Relaxed structures: Cmcm YGe(111) on P-3m1 Sb2Te(0001)

4 cells of YGe(111) on 8 of Sb2Te(0001), with [1-10] along [5-4-10]; the film is strained by +4.4% and −4.0% in the plane and +0.5% along its normal. The learned potential PET-MAD placed the film on the substrate, for up to three pairs of terminations. DFT then relaxed up to 6 Å on each side of the interface, with the rest of the substrate held and the rest of the film rigid, and the same atoms of each slab alone.

The interface (40 Ge, 48 Sb, 24 Te and 40 Y atoms), relaxed in r2SCAN+rVV10:
152
Lattice="-2.1579 11.2126 0 -10.7893 -3.7375 0 0 0 43.2" pbc="T T F"
Te -10.789 -1.245 6.785
Te -6.473 -1.245 6.785
Te -8.631 2.493 6.785
Te -4.315 2.493 6.785
Te -10.789 6.23 6.785
Te -6.473 6.23 6.785
Te -2.158 6.23 6.785
Te -4.315 9.968 6.785
Sb -8.627 -2.487 8.463
Sb -10.785 1.251 8.463
Sb -6.469 1.251 8.463
Sb -2.153 1.251 8.463
Sb -8.627 4.988 8.463
Sb -4.311 4.988 8.463
Sb -6.469 8.726 8.463
Sb -2.153 8.726 8.463
Te -8.631 0.002 10.426
Te -4.315 0.002 10.426
Te 0.001 0.002 10.426
Te -10.789 3.739 10.426
Te -6.473 3.739 10.426
Te -2.157 3.739 10.426
Te -8.631 7.477 10.426
Te -4.315 7.477 10.426
Sb -10.789 -1.246 12.345
Sb -6.474 -1.246 12.345
Sb -8.632 2.492 12.345
Sb -4.316 2.492 12.345
Sb -10.789 6.229 12.345
Sb -6.474 6.229 12.345
Sb -2.158 6.229 12.345
Sb -4.316 9.967 12.345
Te -8.632 -2.492 14.036
Te -10.789 1.246 14.036
Te -6.474 1.246 14.036
Te -2.158 1.246 14.036
Te -8.631 4.983 14.036
Te -4.316 4.983 14.036
Te -6.474 8.721 14.036
Te -2.158 8.721 14.036
Sb -8.632 0 16.587
Sb -4.316 0 16.587
Sb 0 0 16.587
Sb -10.789 3.738 16.587
Sb -6.474 3.737 16.587
Sb -2.158 3.737 16.587
Sb -8.632 7.475 16.587
Sb -4.316 7.475 16.587
Sb -10.775 -1.259 18.119
Sb -6.466 -1.266 18.132
Sb -4.319 2.51 18.103
Sb -10.782 6.234 18.091
Sb -6.443 6.226 18.114
Sb -2.164 6.234 18.119
Sb -4.323 9.977 18.105
Sb -8.624 2.494 18.196
Sb -8.587 4.958 20.154
Sb -4.275 5.015 20.238
Sb -2.186 8.778 20.234
Sb -10.77 1.197 20.301
Sb -6.449 1.238 20.318
Sb -6.594 8.789 20.476
Sb -2.222 1.308 20.555
Sb -8.612 -2.562 20.668
Sb -10.766 3.747 21.555
Sb -6.467 3.776 21.744
Sb -4.239 7.471 21.804
Sb -8.58 0.101 21.931
Sb -2.274 11.149 22.021
Sb -2.229 3.795 22.089
Sb -4.369 0.065 22.163
Sb -8.507 7.31 22.157
Ge -7.861 3.068 24.29
Ge -2.862 7.701 24.323
Y -5.889 8.753 24.263
Y -9.655 -1.511 24.396
Ge -1.807 2.104 24.45
Y -4.782 3.175 24.4
Ge -8.913 8.861 24.418
Y -10.693 4.153 24.548
Y -6.568 0.391 24.999
Y -1.738 4.977 25.069
Y -7.643 5.933 25.066
Y -2.798 10.572 25.096
Ge -3.5 0.403 25.162
Ge -9.558 1.391 25.205
Ge -4.63 6.041 25.176
Ge -10.554 7.013 25.182
Ge -9.587 -2.71 27.109
Ge -4.75 1.985 27.117
Ge -10.671 2.869 27.142
Ge -5.815 7.593 27.068
Y -7.648 2.972 27.241
Y -1.709 2.037 27.3
Y -2.8 7.635 27.265
Y -8.703 8.582 27.258
Y -3.431 -0.855 27.885
Y -9.371 0.074 27.904
Y -4.524 4.756 27.898
Y -10.447 5.681 27.908
Ge -6.335 0.153 27.994
Ge -1.5 4.811 28.043
Ge -7.418 5.759 28.013
Ge -2.573 10.426 28.047
Ge -1.622 0.776 29.915
Ge -7.556 1.71 29.915
Ge -2.701 6.382 29.915
Ge -8.635 7.317 29.915
Y -9.373 -2.898 30.057
Y -4.518 1.774 30.057
Y -10.452 2.709 30.057
Y -5.597 7.381 30.057
Y -6.241 -1.126 30.717
Y -1.386 3.546 30.717
Y -7.32 4.48 30.717
Y -2.465 9.152 30.717
Ge -3.201 -1.065 30.857
Ge -9.135 -0.131 30.857
Ge -4.28 4.541 30.857
Ge -10.214 5.475 30.857
Ge -4.435 0.5 32.737
Ge -10.369 1.434 32.737
Ge -5.514 6.106 32.737
Ge -11.448 7.04 32.737
Y -1.408 0.566 32.884
Y -7.342 1.501 32.884
Y -2.487 6.173 32.884
Y -8.421 7.107 32.884
Y -9.061 -1.393 33.516
Y -4.206 3.279 33.516
Y -10.14 4.213 33.516
Y -5.285 8.885 33.516
Ge -6.042 -1.319 33.642
Ge -1.187 3.353 33.642
Ge -7.121 4.288 33.642
Ge -2.266 8.96 33.642
Ge -7.276 0.203 35.705
Y -4.196 0.343 35.658
Y -10.13 1.277 35.658
Ge -2.421 4.875 35.705
Ge -8.355 5.809 35.705
Y -5.274 5.949 35.658
Y -11.209 6.884 35.658
Ge -3.5 10.481 35.705
Y -1.161 2.159 36.288
Y -7.095 3.094 36.288
Y -2.24 7.766 36.288
Y -8.174 8.7 36.288
Ge -9.001 -1.489 36.504
Ge -4.146 3.183 36.504
Ge -10.08 4.118 36.504
Ge -5.225 8.79 36.504

The strained slab of Cmcm YGe(111) alone (40 Ge and 40 Y atoms), relaxed in r2SCAN+rVV10:
80
Lattice="-2.1579 11.2126 0 -10.7893 -3.7375 0 0 0 25.6" pbc="T T F"
Ge -1.777 2.114 6.669
Ge -7.712 3.049 6.669
Ge -2.856 7.721 6.669
Ge -8.79 8.655 6.668
Y -9.579 -1.544 6.902
Y -4.724 3.129 6.902
Y -10.658 4.063 6.902
Y -5.803 8.735 6.903
Ge -3.494 0.414 7.431
Ge -9.427 1.347 7.431
Ge -4.572 6.019 7.431
Ge -10.507 6.954 7.431
Y -6.552 0.29 7.544
Y -1.696 4.962 7.544
Y -7.63 5.896 7.544
Y -2.775 10.568 7.544
Ge -9.589 -2.699 9.552
Ge -4.734 1.972 9.551
Ge -10.669 2.907 9.552
Ge -5.814 7.58 9.552
Y -1.71 2.027 9.652
Y -7.644 2.962 9.652
Y -2.789 7.633 9.651
Y -8.723 8.567 9.651
Y -3.433 -0.851 10.287
Y -9.366 0.083 10.286
Y -4.51 4.755 10.285
Y -10.446 5.69 10.287
Ge -6.345 0.133 10.457
Ge -1.49 4.804 10.457
Ge -7.424 5.739 10.457
Ge -2.569 10.411 10.457
Ge -1.627 0.765 12.327
Ge -7.561 1.7 12.327
Ge -2.705 6.372 12.327
Ge -8.64 7.306 12.327
Y -9.378 -2.908 12.469
Y -4.522 1.764 12.469
Y -10.457 2.698 12.469
Y -5.601 7.37 12.469
Y -6.246 -1.137 13.128
Y -1.39 3.535 13.128
Y -7.325 4.47 13.128
Y -2.47 9.141 13.128
Ge -3.206 -1.076 13.269
Ge -9.14 -0.141 13.269
Ge -4.285 4.53 13.269
Ge -10.219 5.465 13.269
Ge -4.44 0.489 15.149
Ge -10.374 1.424 15.149
Ge -5.519 6.095 15.149
Ge -11.453 7.03 15.149
Y -1.413 0.556 15.296
Y -7.347 1.49 15.296
Y -2.491 6.162 15.296
Y -8.426 7.097 15.296
Y -9.066 -1.404 15.927
Y -4.211 3.268 15.927
Y -10.145 4.202 15.927
Y -5.29 8.874 15.927
Ge -6.047 -1.329 16.054
Ge -1.192 3.343 16.054
Ge -7.126 4.277 16.054
Ge -2.271 8.949 16.054
Ge -7.281 0.192 18.116
Y -4.2 0.332 18.07
Y -10.134 1.267 18.07
Ge -2.426 4.864 18.116
Ge -8.36 5.798 18.116
Y -5.279 5.939 18.07
Y -11.213 6.873 18.07
Ge -3.505 10.47 18.116
Y -1.166 2.149 18.7
Y -7.1 3.083 18.7
Y -2.245 7.755 18.7
Y -8.179 8.689 18.7
Ge -9.006 -1.499 18.916
Ge -4.151 3.173 18.916
Ge -10.085 4.107 18.916
Ge -5.23 8.779 18.916

The interface (40 Ge, 48 Sb, 24 Te and 40 Y atoms), relaxed in r2SCAN+rVV10:
152
Lattice="-2.1579 11.2126 0 -10.7893 -3.7375 0 0 0 43.2" pbc="T T F"
Sb -10.785 -3.735 6.678
Sb -8.627 0.003 6.678
Sb -4.311 0.003 6.678
Sb -10.785 3.74 6.678
Sb -6.469 3.74 6.678
Sb -2.154 3.74 6.678
Sb -8.627 7.478 6.678
Sb -4.311 7.478 6.678
Sb -10.784 -1.238 8.194
Sb -6.468 -1.238 8.194
Sb -8.626 2.5 8.194
Sb -4.31 2.5 8.194
Sb -10.784 6.237 8.194
Sb -6.468 6.237 8.194
Sb -2.152 6.237 8.194
Sb -4.31 9.975 8.194
Sb -8.635 -2.494 10.496
Sb -10.793 1.243 10.496
Sb -6.477 1.243 10.496
Sb -2.162 1.243 10.496
Sb -8.635 4.981 10.496
Sb -4.319 4.981 10.496
Sb -6.477 8.718 10.496
Sb -2.162 8.718 10.496
Sb -8.632 0 12.009
Sb -4.316 0 12.009
Sb 0 0 12.009
Sb -10.789 3.738 12.009
Sb -6.474 3.737 12.009
Sb -2.158 3.737 12.009
Sb -8.632 7.475 12.009
Sb -4.316 7.475 12.009
Te -10.789 -1.246 14.56
Te -6.474 -1.246 14.56
Te -8.632 2.492 14.56
Te -4.316 2.492 14.56
Te -10.789 6.229 14.56
Te -6.474 6.229 14.56
Te -2.158 6.229 14.56
Te -4.316 9.967 14.56
Sb -8.632 -2.492 16.251
Sb -10.789 1.246 16.251
Sb -6.474 1.246 16.251
Sb -2.158 1.246 16.251
Sb -8.631 4.983 16.251
Sb -4.316 4.983 16.251
Sb -6.474 8.721 16.251
Sb -2.158 8.721 16.251
Te -10.777 -3.688 18.166
Te -4.252 0.014 18.247
Te -6.509 3.697 18.164
Te -8.652 7.45 18.151
Te -4.279 7.478 18.155
Te -8.663 -0.019 18.271
Te -2.129 3.729 18.254
Te -10.9 3.756 18.334
Sb -8.617 2.511 20.002
Sb -4.249 9.839 20.045
Sb -6.546 -1.335 20.116
Sb -4.281 2.506 20.145
Sb -10.761 6.23 20.087
Sb -6.42 6.269 20.053
Sb -10.877 -1.278 20.168
Sb -2.124 6.302 20.442
Te -6.489 1.192 21.614
Te -8.585 5.076 21.702
Te -6.347 8.683 21.721
Te -10.818 1.231 21.957
Te -2.222 1.24 21.959
Te -8.507 -2.536 22.087
Te -4.638 5.069 22.259
Te -1.95 8.347 22.54
Y -10.176 5.952 24.293
Y -4.663 7.775 24.319
Y -0.902 3.07 24.37
Ge -8.632 3.241 24.422
Ge -10.366 -3.3 24.482
Ge -4.955 -1.333 24.459
Ge -3.086 5.087 24.535
Y -6.293 1.281 24.607
Y -11.608 2.968 25.039
Y -7.901 -1.753 25.128
Y -2.531 0.146 25.132
Y -6.285 4.83 25.077
Ge -7.689 7.508 25.179
Ge -9.255 0.924 25.259
Ge -3.886 2.825 25.313
Ge -2.372 9.41 25.394
Ge -11.159 5.36 27.144
Ge -5.79 7.225 27.114
Ge -7.442 0.668 27.204
Ge -2.029 2.558 27.152
Y -8.857 3.334 27.337
Y -10.48 -3.187 27.366
Y -5.084 -1.338 27.358
Y -3.479 5.226 27.358
Y -8.876 6.937 27.929
Y -10.512 0.389 27.962
Y -5.119 2.261 27.996
Y -3.511 8.801 27.987
Ge -8.175 -1.63 28.107
Ge -2.781 0.255 28.108
Ge -11.946 3.067 28.072
Ge -6.563 4.938 28.068
Ge -6.233 -1.88 29.979
Ge -0.839 -0.011 29.979
Ge -10.01 2.792 29.979
Ge -4.615 4.661 29.979
Y -7.697 0.783 30.121
Y -2.302 2.652 30.121
Y -11.473 5.455 30.121
Y -6.079 7.324 30.121
Y -9.347 -2.159 30.781
Y -3.953 -0.291 30.781
Y -7.729 4.381 30.781
Y -2.334 6.25 30.781
Ge -10.814 0.504 30.922
Ge -5.42 2.372 30.922
Ge -9.196 7.044 30.922
Ge -3.801 8.913 30.922
Ge -8.842 0.218 32.801
Ge -3.447 2.087 32.801
Ge -7.224 6.758 32.801
Ge -1.829 8.627 32.801
Y -6.522 -1.799 32.948
Y -1.127 0.07 32.948
Y -10.298 2.873 32.948
Y -4.903 4.741 32.948
Y -6.55 1.805 33.58
Y -1.155 3.674 33.58
Y -10.326 6.477 33.58
Y -4.932 8.346 33.58
Ge -9.613 -2.083 33.706
Ge -4.219 -0.214 33.706
Ge -7.995 4.457 33.706
Ge -2.6 6.326 33.706
Y -9.098 0.347 35.722
Y -3.703 2.215 35.722
Y -7.479 6.887 35.722
Y -2.085 8.756 35.722
Ge -7.679 -2.391 35.769
Ge -2.284 -0.523 35.769
Ge -11.455 2.281 35.769
Ge -6.06 4.149 35.769
Y -10.66 -2.658 36.352
Y -5.266 -0.789 36.352
Y -9.042 3.883 36.352
Y -3.647 5.751 36.352
Ge -6.662 1.81 36.568
Ge -1.268 3.678 36.568
Ge -10.439 6.482 36.568
Ge -5.044 8.35 36.568
